Relaxed crystal structures

NaSbP2S6 (P21), relaxed in r2SCAN+rVV10:
{"group": "P2_1", "cell": {"a": 6.475, "b": 7.544, "c": 9.283, "beta": 92.31}, "sites": [["Na", "2a", 0.1911, 0, 0.0043], ["Sb", "2a", 0.3174, 0.7063, 0.4831], ["P", "2a", 0.1871, 0.2855, 0.315], ["P", "2a", 0.3143, 0.4993, 0.1779], ["S", "2a", 0.0756, 0.6964, 0.7773], ["S", "2a", 0.1009, 0.6926, 0.1945], ["S", "2a", 0.1523, 0.4019, 0.5155], ["S", "2a", 0.3748, 0.3926, -0.0085], ["S", "2a", 0.4082, 0.09, 0.3222], ["S", "2a", 0.432, 0.0762, 0.6943]]}

AgSbP2Se6 (R3), relaxed in r2SCAN+rVV10:
{"group": "R3", "cell": {"a": 6.615, "c": 20.017}, "sites": [["Ag", "3a", 0, 0, 0.32], ["Sb", "3a", 0, 0, 0.6753], ["P", "3a", 0, 0, 0.0604], ["P", "3a", 0, 0, -0.0525], ["Se", "9b", 0.3266, 0.0213, -0.0864], ["Se", "9b", -0.3319, -0.0304, 0.0908]]}

TlSbP2Se6 (Pc), relaxed in r2SCAN+rVV10:
{"group": "Pn", "cell": {"a": 6.941, "b": 7.639, "c": 10.221, "beta": 89.53}, "sites": [["Tl", "2a", 0.22, 0.3505, 0.01], ["Sb", "2a", 0.2766, 0.1151, 0.4442], ["P", "2a", 0.2144, 0.629, 0.3231], ["P", "2a", 0.3376, 0.8486, 0.1989], ["Se", "2a", 0.9497, 0.5531, 0.2315], ["Se", "2a", 0.0981, 0.0427, 0.2235], ["Se", "2a", 0.1928, 0.7594, 0.5171], ["Se", "2a", 0.3815, 0.7564, 0.9999], ["Se", "2a", 0.4383, 0.4262, 0.3145], ["Se", "2a", 0.5848, 0.9678, 0.2996]]}

AgSbP2Se6 (P21), relaxed in r2SCAN+rVV10:
{"group": "P2_1", "cell": {"a": 6.699, "b": 7.4, "c": 9.928, "beta": 93.45}, "sites": [["Ag", "2a", 0.2017, 0.02, -0.0234], ["Sb", "2a", 0.322, 0.796, 0.5383], ["P", "2a", 0.1697, 0.3624, 0.3088], ["P", "2a", 0.2929, 0.5807, 0.1753], ["Se", "2a", 0.1112, 0.7485, 0.7795], ["Se", "2a", 0.0416, 0.7685, 0.1487], ["Se", "2a", 0.1265, 0.4731, 0.5142], ["Se", "2a", 0.4018, 0.4548, -0.0008], ["Se", "2a", 0.3901, 0.1371, 0.3072], ["Se", "2a", 0.4557, 0.1733, 0.686]]}

LiSbP2Se6 (P21), relaxed in r2SCAN+rVV10:
{"group": "P2_1", "cell": {"a": 6.687, "b": 7.275, "c": 10.052, "beta": 93.85}, "sites": [["Li", "2a", 0.2261, 0.015, -0.0289], ["Sb", "2a", 0.31, 0.8165, 0.5683], ["P", "2a", 0.1697, 0.3312, 0.3096], ["P", "2a", 0.2969, 0.5412, 0.1728], ["Se", "2a", 0.1184, 0.7251, 0.7864], ["Se", "2a", 0.0629, 0.7441, 0.1437], ["Se", "2a", 0.1188, 0.4422, 0.5064], ["Se", "2a", 0.3948, 0.3954, 0.0023], ["Se", "2a", 0.3907, 0.1043, 0.3107], ["Se", "2a", 0.4457, 0.141, 0.6922]]}

AgSbP2S6 (P21), relaxed in r2SCAN+rVV10:
{"group": "P2_1", "cell": {"a": 6.391, "b": 7.296, "c": 9.429, "beta": 93.75}, "sites": [["Ag", "2a", 0.193, 0.02, -0.0262], ["Sb", "2a", 0.3194, 0.7861, 0.5163], ["P", "2a", 0.1754, 0.3612, 0.3101], ["P", "2a", 0.3016, 0.5832, 0.1714], ["S", "2a", 0.0967, 0.7561, 0.7709], ["S", "2a", 0.0591, 0.7609, 0.1524], ["S", "2a", 0.1422, 0.4718, 0.5098], ["S", "2a", 0.4064, 0.469, 0], ["S", "2a", 0.3965, 0.1538, 0.314], ["S", "2a", 0.455, 0.1698, 0.6906]]}

NaSbP2Se6 (P21/c), relaxed in r2SCAN+rVV10:
{"group": "P2_1/c", "cell": {"a": 11.776, "b": 7.487, "c": 12.126, "beta": 109.28}, "sites": [["Na", "4e", 0.4074, 0.6017, 0.1209], ["Sb", "4e", 0.1368, 0.3558, 0.3257], ["P", "4e", 0.2486, 0.8769, 0.2988], ["P", "4e", 0.2463, 0.0942, 0.1699], ["Se", "4e", 0.4303, 0.7744, 0.3694], ["Se", "4e", 0.3499, 0.3124, 0.2838], ["Se", "4e", 0.1806, 0.0101, 0.4282], ["Se", "4e", 0.3197, -0.0156, 0.043], ["Se", "4e", 0.1189, 0.6869, 0.1873], ["Se", "4e", 0.0597, 0.1958, 0.1076]]}

NaSbP2Se6 (R3), relaxed in r2SCAN+rVV10:
{"group": "R3", "cell": {"a": 6.712, "c": 20.133}, "sites": [["Na", "3a", 0, 0, 0.327], ["Sb", "3a", 0, 0, 0.6769], ["P", "3a", 0, 0, 0.0602], ["P", "3a", 0, 0, -0.0514], ["Se", "9b", 0.328, 0.0343, -0.0848], ["Se", "9b", -0.321, -0.0194, 0.0925]]}

LiSbP2Se6 (P-31c), relaxed in r2SCAN+rVV10:
{"group": "P-31c", "cell": {"a": 6.553, "c": 13.449}, "sites": [["Li", "2c", "1/3", "2/3", 0.25], ["Sb", "2a", 0, 0, 0.25], ["P", "4f", "1/3", "2/3", 0.6669], ["Se", "12i", 0.0051, 0.3541, 0.6198]]}

LiSbP2Se6 (P21/c), relaxed in r2SCAN+rVV10:
{"group": "P2_1/c", "cell": {"a": 11.645, "b": 7.426, "c": 12.11, "beta": 111.04}, "sites": [["Li", "4e", 0.4322, 0.5995, 0.0845], ["Sb", "4e", 0.1453, 0.3589, 0.33], ["P", "4e", 0.2539, 0.8761, 0.3046], ["P", "4e", 0.2479, 0.091, 0.1724], ["Se", "4e", 0.4423, 0.7788, 0.3775], ["Se", "4e", 0.3584, 0.3121, 0.2854], ["Se", "4e", 0.1943, 0.0072, 0.4389], ["Se", "4e", 0.3206, -0.0288, 0.0476], ["Se", "4e", 0.1209, 0.6833, 0.1912], ["Se", "4e", 0.0582, 0.1939, 0.107]]}

LiSbP2Se6 (P21), relaxed in r2SCAN+rVV10:
{"group": "P2_1", "cell": {"a": 6.814, "b": 7.413, "c": 9.863, "beta": 90.97}, "sites": [["Li", "2a", 0.277, -0.04, 0.0692], ["Sb", "2a", 0.2783, 0.7142, 0.4342], ["P", "2a", 0.1807, 0.2138, 0.3106], ["P", "2a", 0.3212, 0.4275, 0.1825], ["Se", "2a", 0.0648, 0.6054, 0.8009], ["Se", "2a", 0.1015, 0.652, 0.1901], ["Se", "2a", 0.1334, 0.3481, 0.5093], ["Se", "2a", 0.377, 0.3075, 0.9894], ["Se", "2a", 0.4374, 0.0277, 0.3212], ["Se", "2a", 0.4266, 0.0339, 0.6976]]}
